Relaxed surfaces of As7In8Te2Rb (P-4m2)

Miller indices refer to the conventional cell with roughly a = 4.3 Å, c = 29.1 Å. A slab's termination, or an adsorbate's site, needn't be the most stable one. Unless it was free, the lattice is the bulk crystal's, which may come from another functional.

A (001) slab (7 As, 8 In, 1 Rb and 2 Te atoms), relaxed in r2SCAN with the first 12 atoms held:
18
Lattice="4.3459 0 0 0 4.3459 0 0 0 42.8649" pbc="T T F"
In 0 2.173 12.751
As 0 0 14.268
In 2.173 0 15.784
As 2.173 2.173 17.301
In 0 2.173 18.817
As 0 0 20.334
In 2.173 0 21.85
As 2.173 2.173 23.367
In 0 2.173 24.883
As 0 0 26.4
In 2.173 0 27.916
As 2.173 2.173 29.432
Te 0 0 7.964
In 2.173 0 9.704
As 2.173 2.173 11.253
In 0 2.173 30.92
Te 0 0 32.776
Rb 2.173 2.173 34.6
